Relaxed structures from a DFT study of an adlayer of CH2CHCHCH2 on Rh(211)

They can include metastable forms and reference structures, such as a clean host or a free molecule. Learned potentials proposed many of the starting structures, and made any amorphous part.

A slab (C12H18Rh72), relaxed in rev-vdW-DF2 with the first 36 atoms held:
102
Lattice="10.4379 0 0 -2.0876 10.227 0 0 0 27.5" pbc="T T F"
Rh 9.394 0.852 6
Rh 7.307 2.557 6
Rh 5.219 4.261 6
Rh 3.131 5.966 6
Rh 1.044 7.67 6
Rh -1.044 9.375 6
Rh 3.479 0 6.778
Rh 1.392 1.704 6.778
Rh -0.696 3.409 6.778
Rh 7.654 5.114 6.778
Rh 5.567 6.818 6.778
Rh 3.479 8.523 6.778
Rh 5.915 0.852 7.556
Rh 3.827 2.557 7.556
Rh 1.74 4.261 7.556
Rh -0.348 5.966 7.556
Rh 8.002 7.67 7.556
Rh 5.915 9.375 7.556
Rh 0 0 8.334
Rh 8.35 1.704 8.334
Rh 6.263 3.409 8.334
Rh 4.175 5.114 8.334
Rh 2.088 6.818 8.334
Rh 0 8.523 8.334
Rh 2.436 0.852 9.112
Rh 0.348 2.557 9.112
Rh 8.698 4.261 9.112
Rh 6.611 5.966 9.112
Rh 4.523 7.67 9.112
Rh 2.436 9.375 9.112
Rh 6.959 0 9.89
Rh 4.871 1.704 9.89
Rh 2.783 3.409 9.89
Rh 0.696 5.114 9.89
Rh -1.392 6.818 9.89
Rh 6.959 8.523 9.89
Rh 3.127 5.956 10.643
Rh 1.042 7.659 10.648
Rh -1.059 9.355 10.646
Rh 9.375 0.837 10.654
Rh 7.292 2.544 10.655
Rh 5.212 4.246 10.654
Rh 1.367 1.696 11.407
Rh 9.726 3.401 11.408
Rh 7.664 5.087 11.441
Rh 5.562 6.8 11.411
Rh 3.477 8.514 11.398
Rh 1.386 10.212 11.394
Rh 5.913 0.864 12.225
Rh 3.829 2.557 12.206
Rh 1.751 4.261 12.166
Rh -0.344 5.956 12.234
Rh 8.006 7.666 12.221
Rh 5.914 9.38 12.245
Rh 0.004 0.004 12.999
Rh 8.337 1.694 12.997
Rh 6.263 3.412 13.011
Rh 4.18 5.118 13.018
Rh 2.094 6.81 13.025
Rh 0.018 8.532 12.993
Rh 2.425 0.837 13.683
Rh 0.347 2.513 13.682
Rh 6.594 5.95 13.704
Rh 4.522 7.628 13.691
Rh 2.404 9.353 13.672
Rh 8.651 4.24 13.827
Rh 2.771 3.371 14.421
Rh 4.831 1.723 14.505
Rh 0.715 5.12 14.474
Rh -1.343 6.881 14.486
Rh 6.971 8.55 14.499
Rh 4.762 10.118 14.54
H -0.247 2.414 15.771
H 7.781 2.706 15.808
C -0.642 3.445 15.916
C 8.383 3.615 15.856
H -0.209 8.818 15.969
H -1.889 10.046 16.088
C -0.386 7.759 16.183
H 2.049 3.204 16.328
C 1.708 4.276 16.278
C 7.598 9.539 16.28
C 0.282 4.435 16.409
H 7.936 4.45 16.406
H 3.293 8.704 16.397
C 4.957 2.575 16.484
H 5.873 3.168 16.53
H 0.511 7.218 16.492
C 4.238 9.255 16.454
C 6.28 0.435 16.593
C 5.018 1.163 16.568
C 8.77 7.314 16.597
C 7.591 8.159 16.608
H 6.821 10.188 16.682
H 4.115 0.599 16.83
H 4.073 3.096 16.847
H 2.348 4.963 16.838
H 5.063 8.687 16.877
H 7.146 0.973 16.995
H -0.111 5.224 17.054
H 8.674 6.369 17.139
H 6.721 7.73 17.114

A slab (C12H18Rh72), relaxed in rev-vdW-DF2 with the first 36 atoms held:
102
Lattice="10.4379 0 0 -2.0876 10.227 0 0 0 27.5" pbc="T T F"
Rh 9.394 0.852 6
Rh 7.307 2.557 6
Rh 5.219 4.261 6
Rh 3.131 5.966 6
Rh 1.044 7.67 6
Rh -1.044 9.375 6
Rh 3.479 0 6.778
Rh 1.392 1.704 6.778
Rh -0.696 3.409 6.778
Rh 7.654 5.114 6.778
Rh 5.567 6.818 6.778
Rh 3.479 8.523 6.778
Rh 5.915 0.852 7.556
Rh 3.827 2.557 7.556
Rh 1.74 4.261 7.556
Rh -0.348 5.966 7.556
Rh 8.002 7.67 7.556
Rh 5.915 9.375 7.556
Rh 0 0 8.334
Rh 8.35 1.704 8.334
Rh 6.263 3.409 8.334
Rh 4.175 5.114 8.334
Rh 2.088 6.818 8.334
Rh 0 8.523 8.334
Rh 2.436 0.852 9.112
Rh 0.348 2.557 9.112
Rh 8.698 4.261 9.112
Rh 6.611 5.966 9.112
Rh 4.523 7.67 9.112
Rh 2.436 9.375 9.112
Rh 6.959 0 9.89
Rh 4.871 1.704 9.89
Rh 2.783 3.409 9.89
Rh 0.696 5.114 9.89
Rh -1.392 6.818 9.89
Rh 6.959 8.523 9.89
Rh 9.386 0.839 10.659
Rh 7.296 2.551 10.659
Rh 5.211 4.245 10.662
Rh 3.12 5.953 10.664
Rh 1.035 7.662 10.654
Rh -1.049 9.366 10.657
Rh 1.39 1.692 11.401
Rh 9.727 3.398 11.405
Rh 7.637 5.103 11.422
Rh 5.557 6.799 11.414
Rh 3.468 8.517 11.417
Rh 1.383 10.208 11.424
Rh 5.91 0.856 12.184
Rh 3.83 2.555 12.243
Rh 1.739 4.265 12.215
Rh -0.339 5.968 12.204
Rh 8.001 7.663 12.18
Rh 5.934 9.374 12.201
Rh 8.354 1.706 13.033
Rh 6.259 3.404 13.038
Rh 4.181 5.118 13.016
Rh 2.083 6.825 13.008
Rh -0.005 8.515 13.029
Rh 8.347 10.221 13.039
Rh 2.399 0.847 13.69
Rh 0.348 2.522 13.69
Rh 8.68 4.257 13.69
Rh 4.498 7.669 13.671
Rh 6.58 5.924 13.83
Rh 2.408 9.335 13.824
Rh 9.018 6.824 14.449
Rh 4.864 10.212 14.422
Rh 4.835 1.618 14.494
Rh 2.813 3.427 14.507
Rh 0.632 5.055 14.479
Rh 6.91 8.446 14.467
C 6.378 5.935 15.943
C 2.2 9.337 15.938
H 5.434 5.417 16.15
H 1.205 8.921 16.131
H 3.345 5.638 16.193
C 4.424 0.52 16.34
C 2.598 4.851 16.333
H 7.237 5.352 16.308
C 6.375 7.358 16.313
H 2.996 8.663 16.291
C 6.962 0.469 16.447
C 8.894 7.547 16.42
C 5.685 1.168 16.517
C 0.128 4.426 16.488
C 1.233 5.316 16.49
C 7.556 8.133 16.517
H 0.288 3.347 16.566
C 3.044 3.536 16.618
H -0.737 8.262 16.624
H 3.534 1.006 16.746
H 7.836 1.084 16.694
H 1.093 6.37 16.747
H 5.425 7.773 16.661
H -0.846 4.761 16.844
H 5.693 2.179 16.942
H 4.096 3.41 16.879
H 4.9 9.714 16.944
H 9.028 6.612 16.988
H 7.45 9.128 16.967
H 2.359 2.839 17.112

A slab (C12H18Rh72), relaxed in rev-vdW-DF2 with the first 36 atoms held:
102
Lattice="10.4379 0 0 -2.0876 10.227 0 0 0 27.5" pbc="T T F"
Rh 9.394 0.852 6
Rh 7.307 2.557 6
Rh 5.219 4.261 6
Rh 3.131 5.966 6
Rh 1.044 7.67 6
Rh -1.044 9.375 6
Rh 3.479 0 6.778
Rh 1.392 1.704 6.778
Rh -0.696 3.409 6.778
Rh 7.654 5.114 6.778
Rh 5.567 6.818 6.778
Rh 3.479 8.523 6.778
Rh 5.915 0.852 7.556
Rh 3.827 2.557 7.556
Rh 1.74 4.261 7.556
Rh -0.348 5.966 7.556
Rh 8.002 7.67 7.556
Rh 5.915 9.375 7.556
Rh 0 0 8.334
Rh 8.35 1.704 8.334
Rh 6.263 3.409 8.334
Rh 4.175 5.114 8.334
Rh 2.088 6.818 8.334
Rh 0 8.523 8.334
Rh 2.436 0.852 9.112
Rh 0.348 2.557 9.112
Rh 8.698 4.261 9.112
Rh 6.611 5.966 9.112
Rh 4.523 7.67 9.112
Rh 2.436 9.375 9.112
Rh 6.959 0 9.89
Rh 4.871 1.704 9.89
Rh 2.783 3.409 9.89
Rh 0.696 5.114 9.89
Rh -1.392 6.818 9.89
Rh 6.959 8.523 9.89
Rh 7.296 2.538 10.648
Rh 3.121 5.948 10.649
Rh -1.054 9.356 10.65
Rh 9.38 0.833 10.653
Rh 5.205 4.243 10.651
Rh 1.03 7.651 10.653
Rh 1.392 1.693 11.395
Rh 9.735 3.391 11.401
Rh 7.655 5.103 11.395
Rh 5.56 6.802 11.401
Rh 3.48 8.512 11.396
Rh 1.384 10.21 11.401
Rh 5.919 0.856 12.214
Rh 3.837 2.554 12.233
Rh 1.745 4.266 12.214
Rh -0.336 5.961 12.237
Rh 8.008 7.675 12.215
Rh 5.923 9.372 12.24
Rh 0.011 0.008 12.986
Rh 8.349 1.698 13.032
Rh 6.276 3.42 12.979
Rh 4.174 5.107 13.032
Rh 2.101 6.827 12.986
Rh -0.001 8.516 13.033
Rh 2.435 0.812 13.683
Rh 0.32 2.53 13.674
Rh 8.696 4.222 13.683
Rh 6.584 5.941 13.675
Rh 4.52 7.634 13.688
Rh 2.412 9.349 13.678
Rh 4.939 1.763 14.486
Rh 2.691 3.293 14.511
Rh 0.763 5.162 14.494
Rh 8.958 6.704 14.511
Rh 7.02 8.57 14.494
Rh 4.782 10.123 14.519
H 6.78 3.141 15.903
H 2.61 6.472 15.969
H -1.605 9.909 15.982
C 5.753 2.856 16.154
C 1.582 6.178 16.207
C 7.809 9.595 16.213
H 1.032 2.156 16.391
C 2.085 2.458 16.424
H 7.35 5.562 16.431
C 8.396 5.888 16.445
H 9.238 0.166 16.55
H 5.111 3.681 16.456
H 0.938 6.991 16.538
H 3.182 9.045 16.478
C 4.225 9.378 16.48
C 6.579 0.537 16.562
C 5.502 1.525 16.56
C 2.387 3.832 16.569
C 1.324 4.837 16.568
C 8.665 7.271 16.566
C 7.579 8.248 16.567
H 2.765 1.686 16.779
H 9.099 5.141 16.805
H 7.56 0.896 16.891
H -0.798 7.623 16.92
H 4.936 8.646 16.857
H 3.362 4.149 16.954
H 4.593 1.267 17.112
H 0.404 4.568 17.098
H 6.662 7.952 17.087

A slab (C16H24Rh72), relaxed in rev-vdW-DF2 with the first 36 atoms held:
112
Lattice="10.4379 0 0 -2.0876 10.227 0 0 0 27.5" pbc="T T F"
Rh 9.394 0.852 6
Rh 7.307 2.557 6
Rh 5.219 4.261 6
Rh 3.131 5.966 6
Rh 1.044 7.67 6
Rh -1.044 9.375 6
Rh 3.479 0 6.778
Rh 1.392 1.704 6.778
Rh -0.696 3.409 6.778
Rh 7.654 5.114 6.778
Rh 5.567 6.818 6.778
Rh 3.479 8.523 6.778
Rh 5.915 0.852 7.556
Rh 3.827 2.557 7.556
Rh 1.74 4.261 7.556
Rh -0.348 5.966 7.556
Rh 8.002 7.67 7.556
Rh 5.915 9.375 7.556
Rh 0 0 8.334
Rh 8.35 1.704 8.334
Rh 6.263 3.409 8.334
Rh 4.175 5.114 8.334
Rh 2.088 6.818 8.334
Rh 0 8.523 8.334
Rh 2.436 0.852 9.112
Rh 0.348 2.557 9.112
Rh 8.698 4.261 9.112
Rh 6.611 5.966 9.112
Rh 4.523 7.67 9.112
Rh 2.436 9.375 9.112
Rh 6.959 0 9.89
Rh 4.871 1.704 9.89
Rh 2.783 3.409 9.89
Rh 0.696 5.114 9.89
Rh -1.392 6.818 9.89
Rh 6.959 8.523 9.89
Rh 7.306 2.554 10.649
Rh 5.211 4.248 10.647
Rh 3.127 5.963 10.648
Rh 1.037 7.665 10.639
Rh -1.052 9.364 10.65
Rh 9.381 0.837 10.681
Rh 1.378 1.689 11.399
Rh 9.73 3.397 11.414
Rh 7.638 5.094 11.432
Rh 5.558 6.81 11.408
Rh 3.464 8.517 11.421
Rh 1.384 10.198 11.427
Rh 5.9 0.841 12.184
Rh 3.817 2.565 12.202
Rh 1.738 4.26 12.227
Rh -0.341 5.943 12.228
Rh 8 7.659 12.193
Rh 5.92 9.365 12.227
Rh 6.238 3.399 12.982
Rh 4.177 5.118 12.992
Rh 2.076 6.808 12.99
Rh -0.019 8.501 12.978
Rh 8.332 1.707 13.105
Rh -2.061 10.214 13.103
Rh 2.459 0.867 13.68
Rh 0.364 2.545 13.728
Rh 4.491 7.645 13.653
Rh 8.662 4.263 13.765
Rh 6.582 5.955 13.766
Rh 2.365 9.314 13.86
Rh 4.868 1.7 14.462
Rh 2.822 3.402 14.512
Rh 0.689 5.132 14.523
Rh 9.029 6.816 14.479
Rh 4.763 10.183 14.486
Rh 6.897 8.399 14.608
C 10.383 0.208 15.187
C 8.601 1.937 15.221
C 10.018 1.611 15.434
H 7.912 1.103 15.614
C 8.136 3.28 15.553
H 7.404 9.845 15.623
H 7.053 3.336 15.705
H -1.233 10.088 15.697
H 5.205 5.283 15.844
C 6.163 5.794 15.816
H 0.836 8.181 15.771
C 1.469 9.066 15.793
C 2.861 8.911 16.021
H 3.25 7.893 16.124
H 0.97 9.984 16.121
H 6.964 5.191 16.247
H 0.054 2.093 16.299
H 8.698 3.805 16.342
C 6.153 7.17 16.298
H 2.22 6.22 16.43
C 3.761 9.997 16.375
C 5.287 1.126 16.466
C 3.47 3.895 16.492
C 1.211 5.809 16.472
C 8.672 7.17 16.538
C 2.13 3.457 16.572
C 1.027 4.412 16.585
H 3.648 4.969 16.564
H 5.214 7.604 16.648
C 7.362 7.808 16.673
H 4.273 1.181 16.9
H 5.959 1.851 16.947
H 1.919 2.433 16.897
H 4.279 3.281 16.875
H 8.716 6.134 16.916
H 0.476 6.465 16.926
H 0.072 4.049 16.971
H -0.963 7.786 16.966
H 4.606 9.726 17.027
H 7.29 8.709 17.292

A slab (C16H24Rh72), relaxed in rev-vdW-DF2 with the first 36 atoms held:
112
Lattice="10.4379 0 0 -2.0876 10.227 0 0 0 27.5" pbc="T T F"
Rh 9.394 0.852 6
Rh 7.307 2.557 6
Rh 5.219 4.261 6
Rh 3.131 5.966 6
Rh 1.044 7.67 6
Rh -1.044 9.375 6
Rh 3.479 0 6.778
Rh 1.392 1.704 6.778
Rh -0.696 3.409 6.778
Rh 7.654 5.114 6.778
Rh 5.567 6.818 6.778
Rh 3.479 8.523 6.778
Rh 5.915 0.852 7.556
Rh 3.827 2.557 7.556
Rh 1.74 4.261 7.556
Rh -0.348 5.966 7.556
Rh 8.002 7.67 7.556
Rh 5.915 9.375 7.556
Rh 0 0 8.334
Rh 8.35 1.704 8.334
Rh 6.263 3.409 8.334
Rh 4.175 5.114 8.334
Rh 2.088 6.818 8.334
Rh 0 8.523 8.334
Rh 2.436 0.852 9.112
Rh 0.348 2.557 9.112
Rh 8.698 4.261 9.112
Rh 6.611 5.966 9.112
Rh 4.523 7.67 9.112
Rh 2.436 9.375 9.112
Rh 6.959 0 9.89
Rh 4.871 1.704 9.89
Rh 2.783 3.409 9.89
Rh 0.696 5.114 9.89
Rh -1.392 6.818 9.89
Rh 6.959 8.523 9.89
Rh 9.389 0.84 10.646
Rh 7.304 2.549 10.639
Rh 5.222 4.25 10.644
Rh 3.126 5.968 10.642
Rh -1.049 9.361 10.649
Rh 1.031 7.668 10.651
Rh 1.388 1.705 11.429
Rh 9.734 3.401 11.43
Rh 7.667 5.097 11.416
Rh 5.563 6.804 11.396
Rh 3.451 8.519 11.422
Rh 1.373 10.223 11.449
Rh 5.909 0.852 12.18
Rh 3.83 2.543 12.232
Rh 1.744 4.263 12.216
Rh 8.015 7.664 12.22
Rh 5.921 9.369 12.205
Rh -0.354 5.954 12.261
Rh 8.316 1.69 12.951
Rh 6.269 3.404 13.015
Rh 4.198 5.125 12.972
Rh 2.081 6.844 12.988
Rh -0.001 8.522 13.013
Rh 8.343 10.198 12.953
Rh 6.617 5.907 13.663
Rh 4.483 7.662 13.664
Rh 2.35 0.849 13.817
Rh 0.34 2.549 13.779
Rh 8.697 4.205 13.831
Rh 2.388 9.363 13.842
Rh 4.835 10.179 14.437
Rh 4.859 1.646 14.482
Rh 2.889 3.507 14.489
Rh 0.783 5.21 14.515
Rh 6.86 8.403 14.485
Rh 9.019 6.773 14.55
H 8.977 1.109 15.239
H -1.527 9.989 15.44
C 9.527 2.025 15.5
C 1.204 0.629 15.639
C 8.748 3.231 15.736
C 0.461 1.865 15.837
H 4.215 5.488 15.755
H 2.594 6.718 15.829
H 7.679 3.066 15.927
C 4.041 4.446 16.036
C 2.108 9.486 15.95
C 1.649 6.27 16.145
H 1.096 9.111 16.13
C 4.396 0.667 16.34
H 4.947 3.901 16.299
H 6.207 6.474 16.322
C 6.143 7.565 16.341
H 1.95 0.42 16.411
H 9.207 3.925 16.445
H 2.86 8.792 16.353
C 6.881 0.377 16.5
C 5.696 1.211 16.539
H 0.908 2.619 16.479
H 0.933 6.987 16.544
C 2.796 4.062 16.593
C 1.637 4.936 16.614
C 8.805 6.299 16.622
C 8.631 7.7 16.572
C 7.317 8.327 16.574
H 5.171 7.934 16.662
H 3.557 1.22 16.765
H 7.936 5.657 16.78
H -0.958 8.35 16.802
H 7.79 0.867 16.859
H 5.779 2.209 16.984
H -0.712 5.909 17.049
H 7.244 9.34 16.982
H 4.654 9.62 16.967
H 2.749 3.166 17.22
H 0.8 4.599 17.235

A slab (C16H24Rh72), relaxed in rev-vdW-DF2 with the first 36 atoms held:
112
Lattice="10.4379 0 0 -2.0876 10.227 0 0 0 27.5" pbc="T T F"
Rh 9.394 0.852 6
Rh 7.307 2.557 6
Rh 5.219 4.261 6
Rh 3.131 5.966 6
Rh 1.044 7.67 6
Rh -1.044 9.375 6
Rh 3.479 0 6.778
Rh 1.392 1.704 6.778
Rh -0.696 3.409 6.778
Rh 7.654 5.114 6.778
Rh 5.567 6.818 6.778
Rh 3.479 8.523 6.778
Rh 5.915 0.852 7.556
Rh 3.827 2.557 7.556
Rh 1.74 4.261 7.556
Rh -0.348 5.966 7.556
Rh 8.002 7.67 7.556
Rh 5.915 9.375 7.556
Rh 0 0 8.334
Rh 8.35 1.704 8.334
Rh 6.263 3.409 8.334
Rh 4.175 5.114 8.334
Rh 2.088 6.818 8.334
Rh 0 8.523 8.334
Rh 2.436 0.852 9.112
Rh 0.348 2.557 9.112
Rh 8.698 4.261 9.112
Rh 6.611 5.966 9.112
Rh 4.523 7.67 9.112
Rh 2.436 9.375 9.112
Rh 6.959 0 9.89
Rh 4.871 1.704 9.89
Rh 2.783 3.409 9.89
Rh 0.696 5.114 9.89
Rh -1.392 6.818 9.89
Rh 6.959 8.523 9.89
Rh 9.387 0.841 10.648
Rh 7.299 2.553 10.649
Rh 1.038 7.673 10.644
Rh -1.045 9.368 10.64
Rh 5.22 4.253 10.653
Rh 3.133 5.966 10.655
Rh 1.386 1.701 11.431
Rh 9.733 3.402 11.423
Rh 7.653 5.1 11.442
Rh 5.562 6.797 11.418
Rh 3.459 8.52 11.425
Rh 1.366 10.219 11.454
Rh 5.906 0.855 12.186
Rh 3.825 2.537 12.24
Rh 1.745 4.255 12.216
Rh -0.328 5.946 12.211
Rh 8.002 7.657 12.179
Rh 5.92 9.365 12.215
Rh 8.314 1.7 12.952
Rh 6.256 3.411 13.016
Rh 4.194 5.113 13.006
Rh 2.087 6.841 12.992
Rh -0.007 8.512 13.009
Rh 8.337 10.191 12.954
Rh 4.49 7.655 13.671
Rh 2.326 0.845 13.832
Rh 0.317 2.55 13.782
Rh 8.71 4.24 13.789
Rh 6.612 5.916 13.819
Rh 2.385 9.36 13.824
Rh 4.843 10.161 14.441
Rh 4.847 1.641 14.482
Rh 2.832 3.458 14.496
Rh 0.757 5.218 14.506
Rh -1.378 6.855 14.459
Rh 6.906 8.428 14.48
H 8.838 1.141 15.208
C 9.407 2.049 15.469
H -1.546 9.997 15.48
C 1.136 0.675 15.654
C 8.645 3.269 15.699
C 0.333 1.879 15.829
H 7.569 3.118 15.852
H 4.03 5.321 15.928
C 6.623 5.893 15.941
H 2.541 6.635 15.918
C 2.065 9.469 15.927
H 1.031 9.159 16.096
C 3.801 4.286 16.185
H 5.804 5.242 16.231
C 1.552 6.254 16.187
C 4.443 0.63 16.33
H 7.579 5.462 16.25
C 6.455 7.297 16.317
H 2.769 8.723 16.32
H 1.898 0.536 16.43
H 9.09 3.965 16.423
C -1.499 7.585 16.434
C 6.904 0.138 16.533
C 5.788 1.058 16.539
H 0.73 2.641 16.488
H 4.645 3.686 16.524
C 7.584 8.134 16.54
C 2.506 3.965 16.639
C 1.41 4.919 16.63
H 0.863 7.009 16.552
H 5.473 7.617 16.673
H -0.714 8.316 16.655
H 3.649 1.227 16.787
H 7.839 0.537 16.939
H 5.957 2.061 16.946
H 4.591 9.361 16.915
H -1.336 6.644 16.991
H 7.438 9.105 17.027
H 2.379 3.056 17.233
H 0.52 4.652 17.21

A slab (C16H24Rh72), relaxed in rev-vdW-DF2 with the first 36 atoms held:
112
Lattice="10.4379 0 0 -2.0876 10.227 0 0 0 27.5" pbc="T T F"
Rh 9.394 0.852 6
Rh 7.307 2.557 6
Rh 5.219 4.261 6
Rh 3.131 5.966 6
Rh 1.044 7.67 6
Rh -1.044 9.375 6
Rh 3.479 0 6.778
Rh 1.392 1.704 6.778
Rh -0.696 3.409 6.778
Rh 7.654 5.114 6.778
Rh 5.567 6.818 6.778
Rh 3.479 8.523 6.778
Rh 5.915 0.852 7.556
Rh 3.827 2.557 7.556
Rh 1.74 4.261 7.556
Rh -0.348 5.966 7.556
Rh 8.002 7.67 7.556
Rh 5.915 9.375 7.556
Rh 0 0 8.334
Rh 8.35 1.704 8.334
Rh 6.263 3.409 8.334
Rh 4.175 5.114 8.334
Rh 2.088 6.818 8.334
Rh 0 8.523 8.334
Rh 2.436 0.852 9.112
Rh 0.348 2.557 9.112
Rh 8.698 4.261 9.112
Rh 6.611 5.966 9.112
Rh 4.523 7.67 9.112
Rh 2.436 9.375 9.112
Rh 6.959 0 9.89
Rh 4.871 1.704 9.89
Rh 2.783 3.409 9.89
Rh 0.696 5.114 9.89
Rh -1.392 6.818 9.89
Rh 6.959 8.523 9.89
Rh 7.305 2.553 10.639
Rh 5.212 4.246 10.64
Rh 3.124 5.964 10.642
Rh 1.033 7.664 10.641
Rh 9.383 0.847 10.65
Rh -1.057 9.362 10.653
Rh 1.379 1.709 11.422
Rh 7.666 5.098 11.422
Rh 5.564 6.805 11.397
Rh 3.457 8.519 11.418
Rh 1.379 10.216 11.416
Rh 9.738 3.398 11.458
Rh 5.917 0.849 12.182
Rh 3.838 2.557 12.216
Rh 1.735 4.253 12.229
Rh 8.01 7.671 12.222
Rh 5.922 9.377 12.212
Rh -0.369 5.945 12.277
Rh 8.338 1.682 12.957
Rh 6.246 3.412 12.981
Rh 4.185 5.126 12.991
Rh 2.08 6.843 12.963
Rh -0.001 8.533 13.011
Rh -2.086 10.216 12.979
Rh 2.412 0.863 13.667
Rh 6.6 5.933 13.671
Rh 4.489 7.659 13.661
Rh 2.37 9.366 13.82
Rh 0.351 2.524 13.902
Rh 8.618 4.246 13.892
Rh 4.819 10.157 14.446
Rh 4.857 1.648 14.465
Rh 2.86 3.442 14.501
Rh 0.814 5.225 14.516
Rh 6.856 8.423 14.497
Rh -1.322 6.886 14.554
H 7.977 1.935 15.294
H 10.012 0.52 15.538
C 8.529 2.84 15.581
H 2.964 6.494 15.62
C 0.159 1.419 15.747
C -0.511 2.655 15.908
H 6.703 3.952 15.86
C 7.794 4.007 15.876
C 1.921 9.546 15.896
C 1.937 6.316 15.959
H 0.872 9.258 16.028
H 4.31 5.087 16.055
H 1.406 7.222 16.221
C 4.292 0.701 16.308
H 1.11 1.259 16.263
C 3.885 4.099 16.255
H 2.602 8.803 16.334
H -1.077 9.119 16.338
H 6.598 6.468 16.398
C 6.309 7.522 16.4
C 8.706 8.247 16.407
C 6.751 0.197 16.525
C 5.634 1.12 16.545
H -0.055 3.439 16.508
C 2.521 3.974 16.621
H 8.227 4.737 16.554
C 1.597 5.092 16.577
C 7.294 8.53 16.557
H 3.476 1.299 16.724
H 4.595 3.386 16.664
C -1.161 6.985 16.687
H 5.286 7.705 16.729
H 4.443 9.423 16.92
H 7.671 0.612 16.951
H 5.816 2.1 16.996
H -0.127 6.972 17.022
H 7.02 9.505 16.961
H 2.202 3.095 17.192
H 0.732 5.055 17.248
H 8.643 6.263 17.208

A slab (C20H30Rh72), relaxed in rev-vdW-DF2 with the first 36 atoms held:
122
Lattice="10.4379 0 0 -2.0876 10.227 0 0 0 27.5" pbc="T T F"
Rh 9.394 0.852 6
Rh 7.307 2.557 6
Rh 5.219 4.261 6
Rh 3.131 5.966 6
Rh 1.044 7.67 6
Rh -1.044 9.375 6
Rh 3.479 0 6.778
Rh 1.392 1.704 6.778
Rh -0.696 3.409 6.778
Rh 7.654 5.114 6.778
Rh 5.567 6.818 6.778
Rh 3.479 8.523 6.778
Rh 5.915 0.852 7.556
Rh 3.827 2.557 7.556
Rh 1.74 4.261 7.556
Rh -0.348 5.966 7.556
Rh 8.002 7.67 7.556
Rh 5.915 9.375 7.556
Rh 0 0 8.334
Rh 8.35 1.704 8.334
Rh 6.263 3.409 8.334
Rh 4.175 5.114 8.334
Rh 2.088 6.818 8.334
Rh 0 8.523 8.334
Rh 2.436 0.852 9.112
Rh 0.348 2.557 9.112
Rh 8.698 4.261 9.112
Rh 6.611 5.966 9.112
Rh 4.523 7.67 9.112
Rh 2.436 9.375 9.112
Rh 6.959 0 9.89
Rh 4.871 1.704 9.89
Rh 2.783 3.409 9.89
Rh 0.696 5.114 9.89
Rh -1.392 6.818 9.89
Rh 6.959 8.523 9.89
Rh 9.381 0.85 10.628
Rh 1.046 7.651 10.64
Rh -1.053 9.369 10.619
Rh 7.297 2.549 10.661
Rh 5.213 4.254 10.652
Rh 3.121 5.954 10.658
Rh 1.364 1.707 11.395
Rh 9.716 3.405 11.448
Rh 7.651 5.097 11.449
Rh 5.566 6.794 11.438
Rh 3.472 8.49 11.397
Rh 1.388 10.22 11.382
Rh 3.824 2.573 12.217
Rh 1.753 4.26 12.209
Rh -0.368 5.984 12.221
Rh 7.981 7.643 12.215
Rh 5.9 9.366 12.176
Rh 5.942 0.849 12.25
Rh 8.37 1.681 12.99
Rh 6.234 3.391 12.969
Rh 4.171 5.115 12.976
Rh -0.017 8.517 12.952
Rh 8.341 10.208 12.954
Rh 2.063 6.818 13.162
Rh 2.405 0.799 13.604
Rh 2.402 9.388 13.614
Rh 0.35 2.464 13.776
Rh 4.486 7.72 13.761
Rh 8.691 4.211 13.853
Rh 6.566 5.93 13.903
Rh 0.672 5.03 14.428
Rh 6.947 8.53 14.396
Rh 4.771 1.581 14.497
Rh 7.049 0.129 14.588
Rh 2.792 3.4 14.625
Rh -1.353 6.981 14.559
C 2.097 7.136 15.353
H 4.04 5.488 15.525
H 1.213 7.753 15.505
C 3.354 7.876 15.539
H 1.168 0.62 15.598
H 7.432 2.619 15.584
C 7.622 3.694 15.63
H 5.484 3.979 15.594
C 6.43 4.531 15.637
H -0.124 8.967 15.633
C 0.836 1.662 15.71
H 3.131 8.926 15.785
C 1.965 5.782 15.89
C 8.906 4.14 16.028
C 3.176 4.981 15.96
C 6.429 5.888 16.036
H 3.211 0.055 16.127
C -1.002 8.477 16.064
H -0.169 1.681 16.152
H -1.831 9.163 16.233
C 3.855 0.927 16.293
H 4.047 7.469 16.293
C 6.194 9.726 16.302
C 1.823 2.52 16.353
H 9.613 3.394 16.384
H 5.509 6.328 16.419
H 9.206 0.059 16.458
H 9.01 5.118 16.494
H 7.335 6.29 16.485
H 6.265 8.64 16.517
C 3.198 2.176 16.567
H 1.273 5.648 16.74
C 7.099 0.154 16.771
H 4.67 0.697 16.984
H 1.433 3.334 16.974
H 3.397 4.577 16.954
H 0.126 6.933 17.047
C -0.85 7.406 16.956
H 4.16 9.744 17.027
H 3.754 2.837 17.234
C 7.163 1.367 17.595
H 6.243 1.961 17.656
C 8.672 7.135 18.039
H 7.767 7.753 18.09
H 9.152 1.193 18.348
C 8.22 1.764 18.321
H 8.181 2.675 18.92
H -0.667 5.575 18.992
C 8.88 6.208 18.999
H 8.174 6.066 19.817
